Relaxed structures from a DFT study of Nb on Ir's site at the 1/2⟨110⟩ edge dislocation in Ir (Fm-3m)

They can include metastable forms and reference structures, such as a clean host or a free molecule. Learned potentials proposed many of the starting structures, and made any amorphous part.

The defect in the dipole's cell (Ir743Nb), relaxed in PBEsol with the first 506 atoms held:
744
Lattice="42.242 0 0 0.0701 26.5451 2.3458 0 0 9.383" pbc="T T T"
Ir 19.674 1.133 0.743
Ir 2.668 1.22 0.73
Ir 16.853 1.278 0.72
Ir 5.489 1.352 0.706
Ir 8.315 1.439 0.677
Ir 11.181 1.449 0.669
Ir 14.026 1.4 0.69
Ir 28.224 7.383 0.734
Ir 30.926 7.353 0.733
Ir 33.63 7.372 0.733
Ir 36.332 7.435 0.734
Ir 25.526 7.457 0.736
Ir 39.026 7.532 0.736
Ir 22.84 7.565 0.741
Ir 41.702 7.654 0.747
Ir 39.303 0.955 0.769
Ir 42.103 1.085 0.75
Ir 20.177 7.7 0.76
Ir 2.107 7.796 0.775
Ir 17.555 7.863 0.803
Ir 4.707 7.96 0.83
Ir 7.276 8.044 0.896
Ir 9.841 8.022 0.949
Ir 12.414 8.031 0.931
Ir 14.977 8.009 0.867
Ir 6.8 3.602 1.431
Ir 9.733 3.622 1.377
Ir 12.665 3.618 1.392
Ir 37.836 3.08 1.538
Ir 21.181 3.238 1.515
Ir 40.616 3.198 1.523
Ir 1.162 3.329 1.503
Ir 18.383 3.382 1.49
Ir 3.962 3.468 1.474
Ir 15.565 3.534 1.456
Ir 26.924 9.634 1.507
Ir 29.598 9.582 1.502
Ir 32.273 9.576 1.502
Ir 34.949 9.616 1.505
Ir 24.257 9.728 1.515
Ir 37.622 9.698 1.511
Ir 40.283 9.813 1.522
Ir 0.686 9.95 1.541
Ir 21.604 9.854 1.529
Ir 40.096 16.521 1.542
Ir 35.063 2.984 1.55
Ir 18.97 10.005 1.554
Ir 3.313 10.1 1.57
Ir 5.931 10.223 1.606
Ir 13.737 10.248 1.623
Ir 16.351 10.158 1.589
Ir 8.541 10.271 1.633
Ir 11.137 10.272 1.638
Ir 0.492 16.664 1.564
Ir 3.149 16.787 1.577
Ir 16.514 16.827 1.579
Ir 5.818 16.881 1.584
Ir 8.494 16.936 1.588
Ir 11.169 16.945 1.59
Ir 13.844 16.908 1.586
Ir 8.284 5.759 2.011
Ir 11.192 5.761 1.983
Ir 14.15 5.728 2.069
Ir 17.116 5.632 2.23
Ir 5.264 5.703 2.182
Ir 30.916 5.138 2.314
Ir 25.435 5.249 2.306
Ir 28.178 5.171 2.312
Ir 33.652 5.159 2.313
Ir 36.393 5.227 2.308
Ir 39.138 5.327 2.3
Ir 22.684 5.359 2.296
Ir 41.892 5.447 2.288
Ir 19.923 5.49 2.277
Ir 2.424 5.579 2.26
Ir 36.253 11.873 2.282
Ir 38.904 11.98 2.296
Ir 41.544 12.115 2.315
Ir 20.355 12.164 2.323
Ir 1.937 12.261 2.339
Ir 41.312 18.822 2.337
Ir 40.864 25.39 2.347
Ir 1.424 25.523 2.329
Ir 4.221 25.648 2.309
Ir 18.241 25.573 2.321
Ir 7.017 25.749 2.291
Ir 15.44 25.696 2.301
Ir 9.823 25.798 2.282
Ir 12.638 25.779 2.285
Ir 17.726 12.317 2.352
Ir 4.569 12.395 2.368
Ir 15.094 12.433 2.383
Ir 7.204 12.476 2.398
Ir 9.835 12.503 2.415
Ir 12.462 12.49 2.409
Ir 1.739 18.95 2.353
Ir 4.428 19.056 2.357
Ir 7.128 19.131 2.358
Ir 15.235 19.091 2.356
Ir 9.832 19.166 2.358
Ir 12.534 19.152 2.358
Ir 38.052 25.254 2.368
Ir 6.901 1.404 3.036
Ir 12.611 1.437 3.022
Ir 9.741 1.451 3.015
Ir 37.904 0.892 3.124
Ir 40.702 1.019 3.105
Ir 1.263 1.153 3.086
Ir 18.266 1.205 3.077
Ir 4.078 1.289 3.065
Ir 15.44 1.345 3.052
Ir 26.874 7.415 3.08
Ir 29.575 7.362 3.079
Ir 32.278 7.357 3.079
Ir 34.981 7.399 3.079
Ir 24.181 7.507 3.083
Ir 37.68 7.48 3.08
Ir 21.505 7.63 3.094
Ir 40.367 7.59 3.086
Ir 0.788 7.722 3.104
Ir 18.86 7.777 3.123
Ir 3.413 7.877 3.145
Ir 37.529 14.145 3.074
Ir 40.161 14.284 3.102
Ir 0.554 14.429 3.126
Ir 19.109 14.479 3.132
Ir 3.196 14.561 3.144
Ir 16.465 14.604 3.149
Ir 0.226 21.094 3.146
Ir 2.979 21.211 3.135
Ir 5.723 21.307 3.128
Ir 13.938 21.339 3.125
Ir 16.682 21.254 3.132
Ir 8.463 21.368 3.123
Ir 11.2 21.38 3.123
Ir 16.264 7.949 3.179
Ir 5.994 8.019 3.209
Ir 13.695 8.034 3.247
Ir 5.849 14.661 3.157
Ir 8.505 14.715 3.168
Ir 11.159 14.723 3.171
Ir 13.813 14.687 3.163
Ir 39.701 20.963 3.17
Ir 8.557 8.041 3.273
Ir 11.129 8.018 3.297
Ir 8.262 3.624 3.741
Ir 11.193 3.619 3.722
Ir 19.783 3.308 3.849
Ir 2.56 3.398 3.836
Ir 5.374 3.54 3.803
Ir 16.979 3.456 3.82
Ir 14.134 3.597 3.773
Ir 28.261 9.602 3.85
Ir 30.936 9.573 3.847
Ir 33.611 9.59 3.849
Ir 36.449 3.028 3.89
Ir 39.225 3.137 3.877
Ir 42.009 3.262 3.859
Ir 25.59 9.676 3.856
Ir 36.286 9.652 3.853
Ir 22.928 9.787 3.867
Ir 38.954 9.752 3.861
Ir 20.285 9.927 3.886
Ir 41.608 9.879 3.876
Ir 2.001 10.024 3.9
Ir 17.659 10.085 3.916
Ir 4.623 10.17 3.934
Ir 38.783 16.446 3.872
Ir 41.413 16.594 3.9
Ir 1.818 16.728 3.917
Ir 4.482 16.838 3.927
Ir 17.845 16.773 3.92
Ir 7.156 16.914 3.933
Ir 9.832 16.946 3.935
Ir 12.507 16.933 3.934
Ir 15.18 16.873 3.929
Ir 40.962 23.214 3.93
Ir 1.507 23.342 3.911
Ir 4.286 23.459 3.897
Ir 7.058 23.548 3.886
Ir 15.374 23.501 3.892
Ir 9.83 23.593 3.882
Ir 12.601 23.575 3.884
Ir 15.043 10.213 3.953
Ir 7.238 10.257 3.968
Ir 9.84 10.274 3.984
Ir 12.435 10.265 3.979
Ir 9.744 5.763 4.33
Ir 6.777 5.737 4.43
Ir 12.648 5.752 4.35
Ir 15.676 5.691 4.517
Ir 24.061 5.301 4.647
Ir 37.765 5.274 4.65
Ir 21.305 5.423 4.634
Ir 40.514 5.385 4.641
Ir 1.031 5.513 4.623
Ir 3.833 5.646 4.58
Ir 18.526 5.561 4.604
Ir 34.925 11.836 4.621
Ir 37.58 11.921 4.634
Ir 5.619 25.703 4.646
Ir 14.04 25.745 4.637
Ir 8.418 25.781 4.63
Ir 11.232 25.798 4.628
Ir 29.547 5.148 4.66
Ir 32.284 5.142 4.66
Ir 26.807 5.205 4.655
Ir 35.022 5.188 4.657
Ir 40.225 12.045 4.651
Ir 0.62 12.187 4.672
Ir 19.04 12.241 4.683
Ir 3.253 12.332 4.699
Ir 5.886 12.443 4.729
Ir 16.41 12.382 4.713
Ir 13.778 12.468 4.744
Ir 39.99 18.75 4.668
Ir 0.401 18.888 4.692
Ir 3.081 19.006 4.701
Ir 16.582 19.046 4.701
Ir 5.777 19.098 4.703
Ir 13.885 19.127 4.703
Ir 8.48 19.154 4.704
Ir 11.183 19.165 4.704
Ir 39.46 25.323 4.703
Ir 42.266 25.457 4.684
Ir 2.823 25.587 4.665
Ir 16.84 25.638 4.656
Ir 8.52 12.495 4.755
Ir 11.148 12.501 4.761
Ir 19.675 1.132 5.434
Ir 42.103 1.085 5.442
Ir 2.668 1.22 5.422
Ir 16.853 1.279 5.411
Ir 5.489 1.353 5.398
Ir 8.315 1.439 5.369
Ir 11.181 1.449 5.36
Ir 14.027 1.4 5.381
Ir 28.224 7.383 5.425
Ir 30.926 7.353 5.424
Ir 33.63 7.372 5.425
Ir 36.332 7.435 5.425
Ir 25.526 7.457 5.427
Ir 39.026 7.532 5.428
Ir 22.84 7.565 5.433
Ir 41.702 7.653 5.439
Ir 38.845 14.211 5.434
Ir 39.303 0.955 5.46
Ir 20.177 7.7 5.451
Ir 2.107 7.796 5.467
Ir 17.555 7.863 5.494
Ir 4.706 7.96 5.521
Ir 41.478 14.357 5.46
Ir 1.874 14.498 5.481
Ir 17.789 14.546 5.487
Ir 4.521 14.617 5.497
Ir 7.177 14.694 5.509
Ir 9.832 14.725 5.517
Ir 12.485 14.711 5.514
Ir 15.139 14.652 5.502
Ir 41.089 21.03 5.501
Ir 1.604 21.155 5.486
Ir 4.352 21.263 5.477
Ir 7.094 21.343 5.471
Ir 15.309 21.3 5.474
Ir 9.832 21.38 5.468
Ir 12.568 21.366 5.469
Ir 7.276 8.044 5.588
Ir 9.841 8.022 5.641
Ir 12.414 8.031 5.622
Ir 14.977 8.009 5.559
Ir 15.564 3.534 6.148
Ir 6.8 3.602 6.122
Ir 9.733 3.622 6.068
Ir 12.665 3.618 6.084
Ir 35.063 2.984 6.241
Ir 37.836 3.08 6.229
Ir 21.181 3.238 6.207
Ir 40.616 3.198 6.214
Ir 1.162 3.329 6.194
Ir 18.384 3.381 6.181
Ir 3.962 3.468 6.166
Ir 26.924 9.634 6.198
Ir 29.598 9.582 6.194
Ir 32.273 9.576 6.193
Ir 34.949 9.616 6.197
Ir 24.257 9.728 6.206
Ir 37.622 9.698 6.203
Ir 40.283 9.813 6.213
Ir 0.686 9.95 6.232
Ir 21.604 9.854 6.221
Ir 18.97 10.005 6.245
Ir 40.096 16.521 6.234
Ir 2.897 23.403 6.249
Ir 16.763 23.449 6.244
Ir 5.673 23.508 6.236
Ir 13.988 23.544 6.232
Ir 8.444 23.577 6.229
Ir 11.215 23.592 6.228
Ir 3.313 10.1 6.262
Ir 5.931 10.223 6.298
Ir 13.737 10.248 6.314
Ir 16.351 10.158 6.28
Ir 8.541 10.271 6.324
Ir 11.137 10.272 6.33
Ir 0.492 16.664 6.256
Ir 3.149 16.787 6.269
Ir 16.514 16.827 6.271
Ir 5.818 16.881 6.276
Ir 8.494 16.936 6.28
Ir 11.169 16.945 6.281
Ir 13.844 16.908 6.277
Ir 39.565 23.145 6.288
Ir 0.115 23.28 6.266
Ir 8.284 5.759 6.702
Ir 11.192 5.761 6.675
Ir 14.15 5.728 6.76
Ir 17.116 5.632 6.922
Ir 5.264 5.703 6.873
Ir 30.916 5.138 7.006
Ir 25.435 5.249 6.998
Ir 28.178 5.17 7.004
Ir 33.652 5.159 7.005
Ir 36.393 5.227 7
Ir 39.138 5.327 6.992
Ir 22.684 5.359 6.987
Ir 41.892 5.447 6.98
Ir 19.923 5.49 6.968
Ir 2.424 5.579 6.952
Ir 36.253 11.873 6.973
Ir 38.904 11.98 6.988
Ir 41.544 12.115 7.006
Ir 20.355 12.164 7.015
Ir 1.936 12.261 7.031
Ir 17.726 12.317 7.043
Ir 41.312 18.822 7.029
Ir 1.739 18.95 7.044
Ir 4.428 19.056 7.048
Ir 7.128 19.131 7.049
Ir 15.235 19.091 7.048
Ir 9.832 19.166 7.05
Ir 12.534 19.152 7.049
Ir 40.864 25.39 7.039
Ir 1.424 25.523 7.02
Ir 4.221 25.648 7.001
Ir 18.241 25.573 7.013
Ir 7.017 25.749 6.983
Ir 15.441 25.696 6.992
Ir 9.823 25.798 6.973
Ir 12.638 25.779 6.977
Ir 4.569 12.395 7.059
Ir 15.094 12.433 7.075
Ir 7.204 12.476 7.089
Ir 9.835 12.503 7.106
Ir 12.462 12.49 7.101
Ir 38.052 25.254 7.06
Ir 15.44 1.345 7.743
Ir 6.901 1.405 7.728
Ir 12.611 1.437 7.714
Ir 9.741 1.451 7.706
Ir 37.904 0.892 7.816
Ir 40.702 1.019 7.797
Ir 1.264 1.153 7.778
Ir 18.266 1.205 7.769
Ir 4.078 1.289 7.756
Ir 26.874 7.415 7.772
Ir 29.575 7.362 7.77
Ir 32.278 7.357 7.77
Ir 34.981 7.399 7.771
Ir 24.181 7.507 7.775
Ir 37.68 7.48 7.772
Ir 21.505 7.63 7.786
Ir 40.367 7.59 7.777
Ir 0.788 7.722 7.796
Ir 18.86 7.777 7.815
Ir 3.413 7.877 7.837
Ir 37.529 14.145 7.766
Ir 40.161 14.284 7.794
Ir 0.554 14.429 7.817
Ir 19.109 14.479 7.824
Ir 3.196 14.561 7.835
Ir 16.465 14.604 7.841
Ir 5.849 14.661 7.849
Ir 0.226 21.094 7.838
Ir 2.979 21.211 7.827
Ir 5.723 21.307 7.819
Ir 13.938 21.339 7.817
Ir 16.682 21.254 7.824
Ir 8.463 21.368 7.815
Ir 11.2 21.38 7.814
Ir 16.264 7.949 7.87
Ir 5.994 8.019 7.9
Ir 13.695 8.034 7.938
Ir 8.505 14.715 7.86
Ir 11.159 14.723 7.863
Ir 13.813 14.687 7.855
Ir 39.701 20.963 7.862
Ir 8.558 8.041 7.964
Ir 11.129 8.018 7.988
Ir 8.262 3.625 8.433
Ir 11.194 3.619 8.413
Ir 19.783 3.308 8.541
Ir 2.56 3.398 8.527
Ir 5.374 3.54 8.494
Ir 16.979 3.456 8.511
Ir 14.134 3.597 8.465
Ir 28.261 9.602 8.542
Ir 30.935 9.573 8.539
Ir 33.611 9.59 8.54
Ir 25.59 9.676 8.547
Ir 36.286 9.652 8.545
Ir 36.449 3.028 8.582
Ir 39.225 3.137 8.568
Ir 42.009 3.262 8.551
Ir 22.928 9.787 8.558
Ir 38.954 9.752 8.553
Ir 20.285 9.927 8.577
Ir 41.608 9.879 8.567
Ir 2.001 10.024 8.591
Ir 17.659 10.085 8.608
Ir 4.623 10.17 8.625
Ir 15.043 10.213 8.644
Ir 38.783 16.446 8.564
Ir 41.413 16.594 8.592
Ir 1.818 16.728 8.609
Ir 4.482 16.838 8.619
Ir 17.845 16.773 8.612
Ir 7.156 16.914 8.624
Ir 9.832 16.946 8.627
Ir 12.507 16.933 8.625
Ir 15.18 16.873 8.62
Ir 40.962 23.214 8.622
Ir 1.507 23.342 8.603
Ir 4.286 23.459 8.588
Ir 7.058 23.548 8.577
Ir 15.374 23.501 8.583
Ir 9.83 23.593 8.574
Ir 12.601 23.575 8.575
Ir 7.238 10.257 8.659
Ir 9.84 10.274 8.675
Ir 12.435 10.265 8.671
Ir 9.744 5.764 9.022
Ir 12.648 5.752 9.041
Ir 6.776 5.737 9.122
Ir 15.676 5.691 9.209
Ir 26.807 5.205 9.347
Ir 35.022 5.188 9.348
Ir 24.061 5.301 9.339
Ir 37.765 5.274 9.342
Ir 21.305 5.423 9.326
Ir 40.515 5.385 9.332
Ir 1.031 5.513 9.315
Ir 3.833 5.646 9.271
Ir 18.526 5.561 9.295
Ir 34.925 11.836 9.313
Ir 37.58 11.921 9.326
Ir 40.225 12.045 9.342
Ir 16.84 25.638 9.348
Ir 5.619 25.703 9.337
Ir 14.04 25.745 9.329
Ir 8.418 25.781 9.322
Ir 11.232 25.798 9.319
Ir 29.547 5.148 9.351
Ir 32.284 5.142 9.352
Ir 0.62 12.187 9.363
Ir 19.04 12.241 9.374
Ir 3.253 12.332 9.39
Ir 5.886 12.443 9.421
Ir 16.41 12.382 9.404
Ir 8.52 12.495 9.446
Ir 13.777 12.468 9.436
Ir 39.99 18.75 9.36
Ir 0.401 18.888 9.384
Ir 3.081 19.006 9.393
Ir 16.582 19.046 9.392
Ir 5.777 19.098 9.395
Ir 13.885 19.127 9.395
Ir 8.48 19.154 9.395
Ir 11.183 19.165 9.395
Ir 39.46 25.323 9.395
Ir 42.266 25.457 9.375
Ir 2.823 25.587 9.356
Ir 11.148 12.501 9.452
Ir 38.845 14.211 10.126
Ir 41.478 14.357 10.152
Ir 1.874 14.498 10.172
Ir 17.789 14.546 10.179
Ir 4.521 14.617 10.188
Ir 7.177 14.694 10.201
Ir 9.832 14.725 10.209
Ir 12.485 14.711 10.206
Ir 15.139 14.652 10.194
Ir 41.089 21.03 10.192
Ir 1.604 21.155 10.178
Ir 4.352 21.263 10.168
Ir 7.094 21.343 10.162
Ir 15.309 21.3 10.166
Ir 9.832 21.38 10.16
Ir 12.568 21.366 10.161
Ir 2.897 23.403 10.941
Ir 16.763 23.449 10.936
Ir 5.673 23.508 10.928
Ir 13.988 23.544 10.924
Ir 8.444 23.577 10.92
Ir 11.215 23.592 10.92
Ir 39.565 23.145 10.979
Ir 0.115 23.28 10.957
Ir 30.897 0.718 0.805
Ir 33.711 0.75 0.803
Ir 28.088 0.757 0.8
Ir 36.509 0.836 0.788
Ir 25.289 0.861 0.78
Ir 22.483 0.992 0.762
Ir 26.748 3.002 1.547
Ir 23.969 3.109 1.532
Ir 29.662 16.219 1.457
Ir 32.252 16.246 1.454
Ir 27.047 16.285 1.48
Ir 34.857 16.272 1.473
Ir 24.434 16.407 1.517
Ir 37.472 16.373 1.509
Ir 21.812 16.567 1.548
Ir 29.521 2.936 1.554
Ir 32.292 2.932 1.553
Ir 19.172 16.71 1.568
Ir 28.395 18.472 2.13
Ir 30.954 18.498 2.133
Ir 33.526 18.47 2.172
Ir 36.092 18.518 2.24
Ir 28.288 11.821 2.272
Ir 30.943 11.793 2.265
Ir 33.597 11.812 2.271
Ir 25.635 11.898 2.285
Ir 22.988 12.015 2.301
Ir 25.835 18.553 2.259
Ir 23.237 18.718 2.312
Ir 38.679 18.671 2.301
Ir 20.598 18.867 2.34
Ir 21.047 25.434 2.343
Ir 17.925 18.993 2.353
Ir 26.699 25.147 2.388
Ir 29.523 25.071 2.417
Ir 32.402 25.068 2.416
Ir 35.236 25.136 2.398
Ir 23.867 25.288 2.363
Ir 29.635 14.021 3.028
Ir 32.262 14.019 3.024
Ir 27.003 14.073 3.049
Ir 34.894 14.054 3.044
Ir 29.491 0.729 3.149
Ir 26.688 0.806 3.136
Ir 35.113 0.787 3.142
Ir 23.887 0.923 3.118
Ir 21.078 1.063 3.099
Ir 24.368 14.174 3.079
Ir 21.741 14.33 3.109
Ir 19.43 21.14 3.143
Ir 32.306 0.726 3.154
Ir 36.879 20.837 3.232
Ir 25.02 20.871 3.223
Ir 22.171 21.005 3.161
Nb 28.032 20.724 3.406
Ir 30.948 20.761 3.448
Ir 33.947 20.765 3.386
Ir 25.742 16.33 3.84
Ir 28.355 16.269 3.811
Ir 30.947 16.254 3.797
Ir 33.55 16.253 3.807
Ir 36.163 16.313 3.837
Ir 30.907 2.926 3.9
Ir 33.674 2.948 3.897
Ir 28.136 2.96 3.899
Ir 25.358 3.053 3.887
Ir 22.58 3.168 3.869
Ir 23.124 16.488 3.879
Ir 20.494 16.641 3.905
Ir 23.744 23.11 3.949
Ir 20.941 23.261 3.926
Ir 18.153 23.391 3.906
Ir 26.594 22.946 3.987
Ir 29.454 22.89 4.049
Ir 32.44 22.882 4.044
Ir 35.35 22.947 3.997
Ir 38.167 23.077 3.956
Ir 32.24 18.489 4.482
Ir 29.66 18.554 4.478
Ir 29.616 11.802 4.613
Ir 32.269 11.797 4.612
Ir 26.961 11.853 4.623
Ir 24.31 11.95 4.639
Ir 27.085 18.464 4.585
Ir 34.807 18.48 4.552
Ir 24.532 18.626 4.621
Ir 37.381 18.587 4.618
Ir 21.671 12.088 4.657
Ir 21.92 18.797 4.674
Ir 19.262 18.933 4.694
Ir 25.255 25.237 4.724
Ir 36.647 25.192 4.727
Ir 22.454 25.363 4.697
Ir 19.642 25.506 4.677
Ir 28.105 25.105 4.754
Ir 31.005 25.087 4.771
Ir 33.821 25.092 4.755
Ir 28.321 14.04 5.38
Ir 30.948 14.018 5.367
Ir 33.576 14.03 5.377
Ir 25.685 14.112 5.41
Ir 36.211 14.091 5.404
Ir 23.055 14.252 5.441
Ir 30.898 0.721 5.501
Ir 28.089 0.756 5.491
Ir 33.713 0.752 5.497
Ir 36.509 0.836 5.48
Ir 25.286 0.861 5.474
Ir 22.483 0.991 5.456
Ir 20.426 14.405 5.467
Ir 23.59 20.934 5.52
Ir 38.301 20.896 5.536
Ir 20.806 21.076 5.499
Ir 18.054 21.2 5.483
Ir 26.496 20.803 5.654
Ir 35.402 20.795 5.664
Ir 29.517 20.778 5.812
Ir 32.414 20.753 5.779
Ir 32.248 16.246 6.143
Ir 29.654 16.255 6.146
Ir 29.52 2.938 6.245
Ir 32.292 2.931 6.246
Ir 26.749 3.003 6.237
Ir 23.97 3.109 6.225
Ir 27.051 16.265 6.185
Ir 34.855 16.272 6.165
Ir 24.435 16.407 6.207
Ir 37.472 16.373 6.2
Ir 21.812 16.567 6.239
Ir 19.172 16.711 6.26
Ir 25.151 23.033 6.305
Ir 36.764 23.006 6.319
Ir 22.344 23.188 6.281
Ir 19.545 23.327 6.261
Ir 28.007 22.907 6.374
Ir 30.981 22.903 6.396
Ir 33.888 22.901 6.372
Ir 30.955 18.513 6.815
Ir 25.823 18.544 6.936
Ir 28.386 18.48 6.863
Ir 33.526 18.472 6.862
Ir 36.092 18.519 6.931
Ir 28.289 11.82 6.963
Ir 30.943 11.793 6.956
Ir 33.597 11.81 6.962
Ir 25.634 11.895 6.977
Ir 22.989 12.016 6.993
Ir 23.236 18.718 7.003
Ir 38.678 18.672 6.992
Ir 20.597 18.868 7.031
Ir 17.926 18.994 7.045
Ir 21.047 25.434 7.032
Ir 29.535 25.069 7.099
Ir 32.404 25.076 7.117
Ir 35.234 25.134 7.084
Ir 26.687 25.151 7.075
Ir 23.864 25.288 7.058
Ir 29.635 14.023 7.716
Ir 32.262 14.019 7.713
Ir 27.003 14.067 7.742
Ir 34.894 14.053 7.735
Ir 29.491 0.732 7.844
Ir 32.306 0.726 7.846
Ir 26.687 0.804 7.829
Ir 35.112 0.789 7.835
Ir 23.888 0.923 7.81
Ir 21.08 1.062 7.79
Ir 24.37 14.177 7.772
Ir 21.741 14.33 7.8
Ir 19.43 21.14 7.835
Ir 36.884 20.835 7.922
Ir 24.946 20.854 7.896
Ir 22.188 21.007 7.856
Ir 28.04 20.777 8.101
Ir 31.028 20.758 8.149
Ir 33.877 20.767 8.098
Ir 30.953 16.248 8.49
Ir 25.742 16.337 8.536
Ir 28.357 16.261 8.505
Ir 33.551 16.251 8.496
Ir 36.164 16.313 8.528
Ir 30.906 2.927 8.591
Ir 28.135 2.964 8.589
Ir 33.678 2.952 8.59
Ir 25.36 3.052 8.577
Ir 22.577 3.171 8.562
Ir 23.125 16.488 8.571
Ir 20.495 16.643 8.597
Ir 23.744 23.116 8.648
Ir 38.168 23.076 8.648
Ir 20.942 23.259 8.616
Ir 18.153 23.391 8.598
Ir 26.563 22.946 8.675
Ir 29.508 22.89 8.743
Ir 35.34 22.939 8.683
Ir 32.432 22.91 8.755
Ir 27.106 18.495 9.241
Ir 29.674 18.5 9.172
Ir 32.245 18.49 9.183
Ir 34.808 18.477 9.242
Ir 29.616 11.802 9.303
Ir 32.269 11.798 9.303
Ir 26.961 11.852 9.314
Ir 24.31 11.95 9.329
Ir 21.671 12.089 9.349
Ir 24.538 18.625 9.324
Ir 37.381 18.588 9.31
Ir 21.923 18.795 9.367
Ir 19.264 18.934 9.386
Ir 28.111 25.116 9.419
Ir 33.828 25.098 9.448
Ir 25.284 25.213 9.412
Ir 36.642 25.19 9.416
Ir 22.451 25.364 9.39
Ir 19.644 25.505 9.369
Ir 30.96 25.069 9.462
Ir 28.318 14.036 10.072
Ir 30.95 14.015 10.059
Ir 33.578 14.029 10.068
Ir 25.684 14.113 10.102
Ir 36.212 14.092 10.096
Ir 23.055 14.251 10.132
Ir 20.426 14.406 10.159
Ir 23.608 20.937 10.229
Ir 38.299 20.897 10.23
Ir 20.809 21.075 10.186
Ir 18.054 21.2 10.173
Ir 26.464 20.808 10.316
Ir 35.414 20.793 10.338
Ir 29.523 20.756 10.474
Ir 32.417 20.756 10.496
Ir 25.163 23.034 11.012
Ir 36.762 23.008 11.009
Ir 22.343 23.186 10.976
Ir 19.546 23.327 10.952
Ir 28.01 22.885 11.055
Ir 30.95 22.895 11.11
Ir 33.907 22.902 11.065
